Relaxed structures from a DFT study of HfCp(NMe2)3 adsorbed on bare Ti(0001)

They can include metastable forms and reference structures, such as a clean host or a free molecule. Learned potentials proposed many of the starting structures, and made any amorphous part.

A slab (C11H23HfN3Ti64, net moment 5.8 μB), relaxed in r2SCAN+rVV10 with the first 32 atoms held:
102
Lattice="11.7103 0 0 -5.8552 10.1414 0 0 0 31" pbc="T T F"
Ti 0 1.69 5
Ti 2.928 1.69 5
Ti 5.855 1.69 5
Ti 8.783 1.69 5
Ti -1.464 4.226 5
Ti 1.464 4.226 5
Ti 4.391 4.226 5
Ti 7.319 4.226 5
Ti -2.928 6.761 5
Ti 0 6.761 5
Ti 2.928 6.761 5
Ti 5.855 6.761 5
Ti -4.391 9.296 5
Ti -1.464 9.296 5
Ti 1.464 9.296 5
Ti 4.391 9.296 5
Ti 1.464 0.845 7.313
Ti 4.391 0.845 7.313
Ti 7.319 0.845 7.313
Ti 10.246 0.845 7.313
Ti 0 3.381 7.313
Ti 2.928 3.381 7.313
Ti 5.855 3.381 7.313
Ti 8.783 3.381 7.313
Ti -1.464 5.916 7.313
Ti 1.464 5.916 7.313
Ti 4.391 5.916 7.313
Ti 7.319 5.916 7.313
Ti -2.928 8.451 7.313
Ti 0 8.451 7.313
Ti 2.928 8.451 7.313
Ti 5.855 8.451 7.313
Ti -1.644 4.296 9.647
Ti 1.583 4.294 9.628
Ti 0.069 1.602 9.723
Ti 5.864 6.727 9.745
Ti 2.906 1.675 9.788
Ti 5.88 1.664 9.751
Ti 8.902 1.7 9.783
Ti 4.361 4.149 9.809
Ti 7.257 4.149 9.794
Ti 0.001 6.619 9.811
Ti -2.935 6.793 9.78
Ti 2.947 6.82 9.767
Ti -1.436 9.237 9.769
Ti -4.333 9.318 9.783
Ti 1.479 9.254 9.762
Ti 4.383 9.338 9.786
Ti -0.099 3.564 11.631
Ti 4.405 0.8 11.92
Ti 7.372 0.824 11.912
Ti 4.393 5.88 11.93
Ti 7.334 5.855 11.949
Ti 5.88 8.413 11.907
Ti 2.705 3.304 12.028
Ti 5.786 3.304 12.009
Ti 8.785 3.336 11.982
Ti -1.476 5.875 12.013
Ti 1.592 5.853 11.989
Ti 0.047 8.367 11.96
Ti -2.913 8.459 11.999
Ti 2.977 8.491 11.994
Ti 1.412 0.855 12.101
Ti 10.397 0.941 12.067
C -1.066 2.733 13.542
C 1.04 3.956 13.569
C -0.491 4.159 13.589
C 0.043 1.69 13.789
C 1.381 2.46 13.767
H 9.702 2.615 14.096
H 1.635 4.696 14.126
H -0.941 4.869 14.304
H -0.069 0.99 14.635
H 2.089 2.19 14.564
H 0.294 6.229 15.263
H 9.619 1.149 15.931
H 8.251 2.273 15.866
Hf 0.218 3.132 15.877
H 1.906 6.586 15.89
C 0.92 6.174 16.158
H 3.08 2.348 16.424
H 2.859 0.588 16.455
C 9.138 1.983 16.454
N -1.66 3.093 16.649
N 1.026 4.823 16.68
H 8.528 4.555 16.803
H 0.478 6.852 16.901
C 2.584 1.529 16.955
N 1.146 1.724 17.009
H 8.773 1.593 17.415
C -2.313 4.176 17.361
H -1.619 5.003 17.519
H -5.161 9.852 17.489
H 2.83 5.224 17.716
C 0.524 0.731 17.863
H 11.16 0.898 17.928
C 1.817 4.839 17.902
H 3.013 1.5 17.967
H 1.896 3.839 18.325
H 9.034 3.843 18.344
H 1.356 5.493 18.656
H 0.934 0.774 18.882

A slab (C11H23HfN3Ti64, net moment 5.8 μB), relaxed in r2SCAN+rVV10 with the first 32 atoms held:
102
Lattice="11.7103 0 0 -5.8552 10.1414 0 0 0 31" pbc="T T F"
Ti 0 1.69 5
Ti 2.928 1.69 5
Ti 5.855 1.69 5
Ti 8.783 1.69 5
Ti -1.464 4.226 5
Ti 1.464 4.226 5
Ti 4.391 4.226 5
Ti 7.319 4.226 5
Ti -2.928 6.761 5
Ti 0 6.761 5
Ti 2.928 6.761 5
Ti 5.855 6.761 5
Ti -4.391 9.296 5
Ti -1.464 9.296 5
Ti 1.464 9.296 5
Ti 4.391 9.296 5
Ti 1.464 0.845 7.313
Ti 4.391 0.845 7.313
Ti 7.319 0.845 7.313
Ti 10.246 0.845 7.313
Ti 0 3.381 7.313
Ti 2.928 3.381 7.313
Ti 5.855 3.381 7.313
Ti 8.783 3.381 7.313
Ti -1.464 5.916 7.313
Ti 1.464 5.916 7.313
Ti 4.391 5.916 7.313
Ti 7.319 5.916 7.313
Ti -2.928 8.451 7.313
Ti 0 8.451 7.313
Ti 2.928 8.451 7.313
Ti 5.855 8.451 7.313
Ti 2.776 1.811 9.645
Ti -1.463 9.158 9.625
Ti 5.971 1.685 9.719
Ti -1.431 4.233 9.746
Ti 2.959 6.751 9.75
Ti 8.79 1.623 9.782
Ti -0.036 1.68 9.776
Ti 4.439 4.117 9.785
Ti 7.275 4.218 9.784
Ti 1.496 4.314 9.798
Ti -2.969 6.712 9.768
Ti 0.048 6.824 9.811
Ti 5.9 6.771 9.766
Ti 1.457 9.322 9.791
Ti 4.455 9.301 9.77
Ti -4.27 9.364 9.806
Ti 4.198 0.845 11.62
Ti 8.82 3.374 11.901
Ti -1.434 5.928 11.933
Ti 4.435 5.882 11.912
Ti 2.97 8.46 11.918
Ti 10.243 0.829 11.998
Ti 1.49 0.877 11.998
Ti 0.056 3.391 11.951
Ti 2.969 3.396 11.988
Ti 7.31 5.854 11.999
Ti 1.493 6.009 12.009
Ti -2.805 8.373 11.983
Ti 5.954 8.455 11.963
Ti -0.052 8.674 12.038
Ti 7.272 0.878 12.103
Ti 5.846 3.208 12.07
C 3.459 0.883 13.559
C 4.398 2.109 13.572
C -1.463 9.791 13.554
C 5.854 0.103 13.771
C 5.851 1.643 13.779
H -1.822 8.927 14.143
H 2.576 0.894 14.207
H 4.026 2.958 14.173
H 6.432 2.097 14.586
H 0.568 9.786 14.593
H 0.89 1.571 15.722
H -4.248 10.092 15.738
H -0.083 7.464 15.791
Hf 4.582 0.797 15.874
H 5.451 3.66 15.979
C 1.514 0.88 16.311
H 0.936 8.819 16.314
H 7.156 3.466 16.41
N 2.809 1.451 16.638
C 0.043 8.239 16.564
C 6.127 3.269 16.748
H -2.531 7.494 16.66
N -1.13 9.087 16.695
N 5.893 1.859 16.999
H 2.04 3.387 17.019
H 0.953 0.632 17.224
C -2.224 8.341 17.292
C 2.637 2.602 17.506
H 0.252 7.724 17.512
H -3.089 8.983 17.452
H 5.961 3.867 17.655
H 7.8 1.486 17.839
H 3.603 3.025 17.782
C 6.732 1.374 18.077
H 6.53 0.322 18.273
H -1.926 7.928 18.266
H 2.113 2.324 18.432
H 6.546 1.935 19.005

A slab (C11H23HfN3Ti64, net moment 7.5 μB), relaxed in r2SCAN+rVV10 with the first 32 atoms held:
102
Lattice="11.7103 0 0 -5.8552 10.1414 0 0 0 31" pbc="T T F"
Ti 0 1.69 5
Ti 2.928 1.69 5
Ti 5.855 1.69 5
Ti 8.783 1.69 5
Ti -1.464 4.226 5
Ti 1.464 4.226 5
Ti 4.391 4.226 5
Ti 7.319 4.226 5
Ti -2.928 6.761 5
Ti 0 6.761 5
Ti 2.928 6.761 5
Ti 5.855 6.761 5
Ti -4.391 9.296 5
Ti -1.464 9.296 5
Ti 1.464 9.296 5
Ti 4.391 9.296 5
Ti 1.464 0.845 7.313
Ti 4.391 0.845 7.313
Ti 7.319 0.845 7.313
Ti 10.246 0.845 7.313
Ti 0 3.381 7.313
Ti 2.928 3.381 7.313
Ti 5.855 3.381 7.313
Ti 8.783 3.381 7.313
Ti -1.464 5.916 7.313
Ti 1.464 5.916 7.313
Ti 4.391 5.916 7.313
Ti 7.319 5.916 7.313
Ti -2.928 8.451 7.313
Ti 0 8.451 7.313
Ti 2.928 8.451 7.313
Ti 5.855 8.451 7.313
Ti 0.038 1.695 9.688
Ti 2.991 1.708 9.738
Ti -1.487 4.132 9.741
Ti 4.42 4.244 9.668
Ti 7.389 4.28 9.733
Ti 5.79 6.755 9.712
Ti -2.959 6.864 9.747
Ti -1.539 9.313 9.743
Ti 4.46 9.296 9.655
Ti 5.87 1.587 9.827
Ti 8.677 1.667 9.81
Ti 1.423 4.289 9.78
Ti 0.004 6.728 9.764
Ti 2.818 6.71 9.806
Ti -4.323 9.241 9.758
Ti 1.498 9.369 9.752
Ti 10.255 0.827 11.836
Ti 2.942 3.446 11.832
Ti 5.871 3.382 11.823
Ti 3.03 8.551 11.808
Ti 1.474 0.807 11.897
Ti -0.007 3.283 11.908
Ti -1.616 5.843 11.854
Ti 4.366 5.88 11.893
Ti 7.292 5.988 11.899
Ti 5.886 8.429 11.887
Ti 0.044 8.479 11.891
Ti 8.731 3.339 11.961
Ti 4.362 0.775 12.139
Ti 1.372 5.978 12.131
Ti -2.818 8.466 12.295
Ti 7.196 0.815 12.478
H -0.03 5.166 13.338
C 2.701 0.205 13.655
H 8.751 0.086 13.794
N 0.62 7.254 13.781
H 1.668 0.66 13.868
H 3.89 2.103 14.028
H 2.478 6.139 13.953
H -1.279 6.328 14
C -0.195 6.09 14.064
C 3.797 1.039 14.307
H 2.58 7.894 14.312
C 1.928 7.024 14.408
H -3.653 8.228 14.365
C -2.951 9.081 14.471
N 6.932 0.894 14.606
Hf -0.398 9.354 14.613
C 8.312 0.462 14.785
H 5.744 2.604 14.945
H 7.477 2.911 14.981
H 0.011 5.611 15.025
H 8.968 1.274 15.11
C 6.699 2.188 15.26
H 1.833 6.771 15.469
H 2.575 9.743 15.451
C 3.884 0.639 15.698
C -2.495 9.48 15.777
H -0.874 6.992 16.336
H 6.693 2.098 16.355
H 4.309 1.211 16.51
N 0.372 8.696 16.47
H -2.522 8.858 16.662
C -0.232 7.517 17.049
H 7.298 0.236 17.145
H 0.515 6.794 17.42
C 0.96 9.48 17.529
H -0.874 7.769 17.91
H 1.72 8.908 18.087
H 0.206 9.802 18.269

A slab (C11H23HfN3Ti64, net moment 6.9 μB), relaxed in r2SCAN+rVV10 with the first 32 atoms held:
102
Lattice="11.7103 0 0 -5.8552 10.1414 0 0 0 31" pbc="T T F"
Ti 0 1.69 5
Ti 2.928 1.69 5
Ti 5.855 1.69 5
Ti 8.783 1.69 5
Ti -1.464 4.226 5
Ti 1.464 4.226 5
Ti 4.391 4.226 5
Ti 7.319 4.226 5
Ti -2.928 6.761 5
Ti 0 6.761 5
Ti 2.928 6.761 5
Ti 5.855 6.761 5
Ti -4.391 9.296 5
Ti -1.464 9.296 5
Ti 1.464 9.296 5
Ti 4.391 9.296 5
Ti 1.464 0.845 7.313
Ti 4.391 0.845 7.313
Ti 7.319 0.845 7.313
Ti 10.246 0.845 7.313
Ti 0 3.381 7.313
Ti 2.928 3.381 7.313
Ti 5.855 3.381 7.313
Ti 8.783 3.381 7.313
Ti -1.464 5.916 7.313
Ti 1.464 5.916 7.313
Ti 4.391 5.916 7.313
Ti 7.319 5.916 7.313
Ti -2.928 8.451 7.313
Ti 0 8.451 7.313
Ti 2.928 8.451 7.313
Ti 5.855 8.451 7.313
Ti 0.01 1.498 9.704
Ti 5.85 1.703 9.681
Ti -1.53 4.304 9.694
Ti 1.528 4.303 9.662
Ti 5.856 6.676 9.714
Ti -0.022 6.758 9.722
Ti -1.457 9.282 9.717
Ti 1.446 9.263 9.732
Ti 4.301 9.338 9.731
Ti 2.772 1.757 9.844
Ti 7.357 4.131 9.802
Ti 4.349 4.15 9.785
Ti -2.937 6.774 9.761
Ti 2.944 6.802 9.769
Ti -4.325 9.328 9.754
Ti 8.953 1.764 9.866
Ti 0.027 3.202 11.706
Ti 4.413 0.877 11.831
Ti 7.324 0.895 11.836
Ti 5.811 8.403 11.801
Ti 5.839 3.356 11.921
Ti 4.365 5.888 11.929
Ti 7.338 5.886 11.933
Ti -2.885 8.47 11.921
Ti 2.912 8.513 11.943
Ti -1.447 5.96 12.047
Ti 1.434 5.977 11.987
Ti -0.013 8.411 11.961
Ti 2.702 3.467 12.061
Ti 9.026 3.512 12.124
Ti 1.477 0.774 12.322
Ti 10.356 0.808 12.293
H -2.991 5.21 13.058
H 0.013 6.852 13.062
C 0.899 4.169 13.427
C -0.633 4.218 13.465
H -4.354 9.324 13.604
H 8.577 2.889 14.321
N 1.976 1.157 14.392
N 9.876 1.184 14.411
H 7.748 1.314 14.397
H 3.434 2.688 14.512
H 4.088 1.052 14.595
C -3.982 9.865 14.573
C 8.634 1.877 14.746
Hf 0.094 2.25 14.732
C -0.968 4.527 14.826
C 1.315 4.468 14.767
H -3.02 9.399 14.811
H 4.818 9.397 14.811
H 3.053 9.477 14.817
C 3.242 1.686 14.907
H 2.344 4.552 15.093
C 3.968 10.02 15.098
H -1.974 4.678 15.194
H -4.736 9.542 15.296
C 0.198 4.655 15.606
H 8.51 2.006 15.834
H 3.25 1.755 16.003
H 9.835 0 16.189
N 0.223 1.639 16.72
H 0.234 4.873 16.665
H 1.927 0.432 16.997
H -1.514 2.827 16.964
C -0.824 2.21 17.548
C 1.088 0.841 17.554
H 10.283 1.431 18.041
H -5.308 10.136 18.009
H -0.413 2.851 18.345
H 1.501 1.433 18.387

A slab (C11H23HfN3Ti64, net moment 9.6 μB), relaxed in rev-vdW-DF2 with the first 32 atoms held:
102
Lattice="11.6682 0 0 -5.8341 10.1049 0 0 0 30.8884" pbc="T T F"
Ti 0 1.684 4.982
Ti 2.917 1.684 4.982
Ti 5.834 1.684 4.982
Ti 8.751 1.684 4.982
Ti -1.459 4.211 4.982
Ti 1.459 4.211 4.982
Ti 4.375 4.211 4.982
Ti 7.293 4.211 4.982
Ti -2.917 6.737 4.982
Ti 0 6.737 4.982
Ti 2.917 6.737 4.982
Ti 5.834 6.737 4.982
Ti -4.375 9.262 4.982
Ti -1.459 9.262 4.982
Ti 1.459 9.262 4.982
Ti 4.375 9.262 4.982
Ti 1.459 0.842 7.287
Ti 4.375 0.842 7.287
Ti 7.293 0.842 7.287
Ti 10.209 0.842 7.287
Ti 0 3.369 7.287
Ti 2.918 3.369 7.287
Ti 5.834 3.369 7.287
Ti 8.751 3.369 7.287
Ti -1.459 5.895 7.287
Ti 1.459 5.895 7.287
Ti 4.375 5.895 7.287
Ti 7.293 5.895 7.287
Ti -2.917 8.421 7.287
Ti 0 8.421 7.287
Ti 2.918 8.421 7.287
Ti 5.834 8.421 7.287
Ti -1.666 4.302 9.569
Ti 1.608 4.296 9.555
Ti 5.833 6.692 9.645
Ti 0.062 1.556 9.65
Ti 2.857 1.684 9.69
Ti 5.849 1.672 9.668
Ti 8.88 1.72 9.701
Ti 4.358 4.095 9.721
Ti 7.199 4.128 9.688
Ti -2.941 6.81 9.669
Ti 2.921 6.814 9.651
Ti -1.459 9.204 9.69
Ti 1.474 9.221 9.679
Ti -4.306 9.291 9.699
Ti 4.321 9.306 9.695
Ti -0.003 6.584 9.751
Ti -0.106 3.551 11.522
Ti 4.376 0.818 11.792
Ti 7.339 0.82 11.784
Ti 4.349 5.84 11.784
Ti 7.325 5.837 11.812
Ti 0.033 8.37 11.831
Ti 5.845 8.381 11.764
Ti 5.795 3.286 11.914
Ti 8.728 3.327 11.896
Ti 1.607 5.825 11.882
Ti -1.53 5.86 11.892
Ti -2.912 8.431 11.914
Ti 2.952 8.416 11.898
Ti 10.362 0.912 11.977
Ti 2.701 3.277 11.96
Ti 1.41 0.829 12.06
C -1.096 2.728 13.438
C 0.99 3.969 13.459
C -0.539 4.154 13.475
C 0.018 1.7 13.712
C 1.345 2.483 13.696
H 9.594 2.591 13.952
H 1.596 4.74 13.985
H -1.022 4.91 14.134
H 2.073 2.234 14.493
H -0.106 0.985 14.553
H 0.057 6.232 15.374
H 1.779 6.611 15.62
H 8.106 2.572 15.742
Hf 0.162 3.187 15.817
H 9.406 1.359 15.901
C 0.878 6.18 16.107
H 2.448 0.279 16.321
H 2.97 1.987 16.275
C 8.958 2.249 16.375
N -1.731 3.312 16.557
N 1.11 4.822 16.581
H 8.508 4.887 16.598
C 2.358 1.259 16.833
H 0.605 6.852 16.945
N 0.972 1.693 16.95
C -2.33 4.469 17.204
H 3.11 5.194 17.207
H 8.538 1.922 17.347
H -1.583 5.259 17.358
H -5.618 9.883 17.498
C 2.147 4.815 17.605
H 2.821 1.152 17.833
C 0.242 0.825 17.864
H 10.879 1.173 17.994
H 2.303 3.8 17.993
H 8.919 4.2 18.194
H 1.866 5.467 18.455
H 0.725 0.808 18.861

A slab (C11H23HfN3Ti64, net moment 2.7 μB), relaxed in vdW-DF2 with the first 32 atoms held:
102
Lattice="11.8977 0 0 -5.9488 10.3037 0 0 0 31.496" pbc="T T F"
Ti 0 1.717 5.08
Ti 2.975 1.717 5.08
Ti 5.949 1.717 5.08
Ti 8.924 1.717 5.08
Ti -1.487 4.294 5.08
Ti 1.487 4.294 5.08
Ti 4.461 4.294 5.08
Ti 7.436 4.294 5.08
Ti -2.975 6.869 5.08
Ti 0 6.869 5.08
Ti 2.975 6.869 5.08
Ti 5.949 6.869 5.08
Ti -4.461 9.445 5.08
Ti -1.487 9.445 5.08
Ti 1.487 9.445 5.08
Ti 4.461 9.445 5.08
Ti 1.487 0.859 7.43
Ti 4.461 0.859 7.43
Ti 7.436 0.859 7.43
Ti 10.41 0.859 7.43
Ti 0 3.435 7.43
Ti 2.975 3.435 7.43
Ti 5.949 3.435 7.43
Ti 8.924 3.435 7.43
Ti -1.487 6.011 7.43
Ti 1.487 6.011 7.43
Ti 4.461 6.011 7.43
Ti 7.436 6.011 7.43
Ti -2.975 8.586 7.43
Ti 0 8.586 7.43
Ti 2.975 8.586 7.43
Ti 5.949 8.586 7.43
Ti -1.694 4.381 9.776
Ti 1.63 4.367 9.757
Ti 5.951 6.829 9.826
Ti 2.99 6.942 9.83
Ti 0.068 1.617 9.859
Ti 2.936 1.705 9.886
Ti 5.969 1.699 9.853
Ti 9.045 1.741 9.895
Ti 4.44 4.185 9.91
Ti 7.342 4.214 9.867
Ti -2.989 6.935 9.857
Ti -1.482 9.39 9.874
Ti 1.51 9.397 9.864
Ti -4.404 9.469 9.883
Ti 4.43 9.492 9.889
Ti -0.009 6.713 9.953
Ti -0.112 3.654 11.8
Ti 4.482 0.824 12.031
Ti 7.479 0.823 12.019
Ti 7.463 5.948 12.033
Ti 4.447 5.962 12.011
Ti 5.969 8.529 12.003
Ti 5.907 3.348 12.131
Ti 8.871 3.392 12.119
Ti -1.571 5.981 12.144
Ti 1.655 5.96 12.1
Ti 0.038 8.539 12.062
Ti -2.966 8.597 12.13
Ti 3.02 8.585 12.118
Ti 10.568 0.939 12.207
Ti 2.762 3.337 12.19
Ti 1.459 0.83 12.277
C -1.071 2.729 13.773
C 1.029 3.975 13.801
C -0.5 4.151 13.842
C 0.056 1.689 14.007
C 1.393 2.475 13.994
H 9.879 2.585 14.301
H 1.638 4.729 14.31
H -0.966 4.888 14.508
H 2.14 2.205 14.749
H -0.063 0.946 14.808
H 0.113 6.18 15.887
H 1.811 6.619 16.126
H 9.77 1.211 16.319
H 8.445 2.389 16.279
Hf 0.301 3.102 16.255
H 3.154 1.926 16.56
C 0.937 6.152 16.604
H 2.716 0.214 16.701
C 9.321 2.053 16.855
N 1.226 4.774 17.049
N -1.603 3.143 17.055
C 2.613 1.202 17.174
N 1.195 1.584 17.338
H 8.824 4.677 17.262
H 0.648 6.784 17.457
H 3.217 5.213 17.685
H 8.956 1.671 17.819
C -2.214 4.257 17.804
H -5.4 9.941 17.935
H -1.486 5.052 17.968
H 3.119 1.16 18.149
C 2.284 4.785 18.079
C 0.53 0.677 18.292
H -0.507 0.973 18.443
H 2.485 3.775 18.432
H 9.322 3.918 18.786
H 1.98 5.396 18.941
H 1.036 0.699 19.268

A slab (C11H23HfN3Ti64, net moment 8.9 μB), relaxed in rev-vdW-DF2 with the first 32 atoms held:
102
Lattice="11.6682 0 0 -5.8341 10.1049 0 0 0 30.8884" pbc="T T F"
Ti 0 1.684 4.982
Ti 2.917 1.684 4.982
Ti 5.834 1.684 4.982
Ti 8.751 1.684 4.982
Ti -1.459 4.211 4.982
Ti 1.459 4.211 4.982
Ti 4.375 4.211 4.982
Ti 7.293 4.211 4.982
Ti -2.917 6.737 4.982
Ti 0 6.737 4.982
Ti 2.917 6.737 4.982
Ti 5.834 6.737 4.982
Ti -4.375 9.262 4.982
Ti -1.459 9.262 4.982
Ti 1.459 9.262 4.982
Ti 4.375 9.262 4.982
Ti 1.459 0.842 7.287
Ti 4.375 0.842 7.287
Ti 7.293 0.842 7.287
Ti 10.209 0.842 7.287
Ti 0 3.369 7.287
Ti 2.918 3.369 7.287
Ti 5.834 3.369 7.287
Ti 8.751 3.369 7.287
Ti -1.459 5.895 7.287
Ti 1.459 5.895 7.287
Ti 4.375 5.895 7.287
Ti 7.293 5.895 7.287
Ti -2.917 8.421 7.287
Ti 0 8.421 7.287
Ti 2.918 8.421 7.287
Ti 5.834 8.421 7.287
Ti -0.01 1.467 9.588
Ti 5.81 1.717 9.588
Ti -1.506 4.292 9.632
Ti 1.497 4.281 9.586
Ti 5.832 6.594 9.635
Ti 4.253 9.295 9.642
Ti 4.302 4.148 9.67
Ti 7.372 4.103 9.706
Ti -2.914 6.729 9.661
Ti -0.051 6.779 9.679
Ti 2.957 6.776 9.668
Ti -4.325 9.229 9.664
Ti 1.428 9.213 9.658
Ti -1.477 9.298 9.7
Ti 2.753 1.719 9.826
Ti 8.905 1.755 9.778
Ti 0.03 3.114 11.634
Ti 7.256 0.912 11.724
Ti 5.745 8.348 11.689
Ti 4.476 0.956 11.814
Ti 5.83 3.4 11.759
Ti 7.342 5.846 11.828
Ti 4.351 5.86 11.839
Ti -2.881 8.379 11.842
Ti 2.877 8.451 11.838
Ti 2.712 3.502 11.932
Ti 1.42 5.946 11.855
Ti -0.015 8.426 11.925
Ti 9.033 3.477 12.036
Ti -1.433 5.925 11.988
Ti 1.394 0.714 12.121
Ti 10.282 0.766 12.212
H -2.977 5.156 12.985
H 0.035 6.815 12.982
C 0.912 4.115 13.326
H -4.374 9.153 13.285
C -0.621 4.154 13.391
H 4.136 0.861 14.205
N 1.993 0.986 14.198
H 8.554 2.85 14.197
N 9.836 1.117 14.321
H 7.699 1.274 14.308
H 3.467 2.524 14.287
C -3.912 9.648 14.275
H -2.922 9.169 14.422
C 3.304 1.486 14.622
C 8.6 1.836 14.644
Hf 0.14 2.139 14.61
C 1.355 4.362 14.674
H 3.006 9.373 14.727
C -0.937 4.422 14.771
H 4.784 9.278 14.753
H 2.398 4.441 14.984
H -4.627 9.247 15.01
C 3.928 9.915 15.02
H -1.944 4.567 15.163
C 0.247 4.535 15.536
H 3.432 1.468 15.721
H 8.481 1.994 15.738
H 3.919 10.051 16.118
N 0.295 1.489 16.59
H 0.302 4.729 16.608
H 2 0.241 16.727
H -1.432 2.676 16.956
C 1.202 0.657 17.352
C -0.705 2.044 17.491
H -5.162 9.91 17.829
H 10.386 1.247 18.005
H 1.684 1.228 18.174
H -0.245 2.671 18.284

A slab (C11H23HfN3Ti64, net moment 2.3 μB), relaxed in vdW-DF2 with the first 32 atoms held:
102
Lattice="11.8977 0 0 -5.9488 10.3037 0 0 0 31.496" pbc="T T F"
Ti 0 1.717 5.08
Ti 2.975 1.717 5.08
Ti 5.949 1.717 5.08
Ti 8.924 1.717 5.08
Ti -1.487 4.294 5.08
Ti 1.487 4.294 5.08
Ti 4.461 4.294 5.08
Ti 7.436 4.294 5.08
Ti -2.975 6.869 5.08
Ti 0 6.869 5.08
Ti 2.975 6.869 5.08
Ti 5.949 6.869 5.08
Ti -4.461 9.445 5.08
Ti -1.487 9.445 5.08
Ti 1.487 9.445 5.08
Ti 4.461 9.445 5.08
Ti 1.487 0.859 7.43
Ti 4.461 0.859 7.43
Ti 7.436 0.859 7.43
Ti 10.41 0.859 7.43
Ti 0 3.435 7.43
Ti 2.975 3.435 7.43
Ti 5.949 3.435 7.43
Ti 8.924 3.435 7.43
Ti -1.487 6.011 7.43
Ti 1.487 6.011 7.43
Ti 4.461 6.011 7.43
Ti 7.436 6.011 7.43
Ti -2.975 8.586 7.43
Ti 0 8.586 7.43
Ti 2.975 8.586 7.43
Ti 5.949 8.586 7.43
Ti -0.004 1.494 9.827
Ti 5.918 1.759 9.789
Ti -1.515 4.358 9.838
Ti 1.504 4.351 9.802
Ti 5.943 6.778 9.836
Ti -1.456 9.447 9.832
Ti 1.459 9.394 9.828
Ti -4.404 9.456 9.828
Ti 4.369 9.468 9.837
Ti 4.4 4.242 9.856
Ti 7.5 4.188 9.907
Ti -2.981 6.843 9.863
Ti -0.035 6.905 9.861
Ti 2.993 6.878 9.855
Ti 2.803 1.747 10.021
Ti 9.089 1.769 9.972
Ti 7.398 0.897 11.94
Ti 5.926 8.578 11.947
Ti 4.528 0.886 12.007
Ti 0.029 3.129 11.963
Ti 5.909 3.451 12.015
Ti -2.951 8.603 11.983
Ti 2.948 8.629 12.032
Ti 4.442 5.984 12.062
Ti 7.457 5.962 12.063
Ti 1.455 6.067 12.114
Ti 0.001 8.587 12.147
Ti 9.176 3.543 12.23
Ti 2.787 3.58 12.157
Ti -1.463 6.045 12.205
Ti 1.414 0.707 12.506
Ti 10.47 0.768 12.564
H 8.852 5.251 13.191
H 0.018 6.957 13.205
C 0.953 4.186 13.669
C -0.58 4.257 13.706
H 3.374 2.495 14.636
H 8.747 2.831 14.596
N 1.904 0.931 14.733
H 4.051 0.859 14.705
H 7.912 1.266 14.689
N 10.056 1.125 14.774
C 1.374 4.511 15.011
H -4.976 9.315 14.969
H -3.214 9.277 15.015
C 3.24 1.506 15.078
C 8.775 1.839 15.059
Hf 0.104 2.235 15.095
C -0.922 4.608 15.063
H 3.141 9.566 15.23
H 2.403 4.583 15.34
H 4.902 9.505 15.318
C -4.097 9.851 15.324
H -1.927 4.777 15.427
C 4.035 10.128 15.53
C 0.253 4.771 15.839
H 8.623 1.985 16.137
H 3.385 1.605 16.162
H -4.122 9.87 16.418
H 9.94 0.004 16.611
H 0.29 5.038 16.886
N 0.132 1.893 17.193
H 10.111 2.828 17.311
H 2.076 1.153 17.633
C -1.002 2.44 17.963
C 1.184 1.505 18.142
H 10.441 1.672 18.608
H -0.683 3.268 18.617
H 0.842 0.704 18.817
H 1.479 2.357 18.777
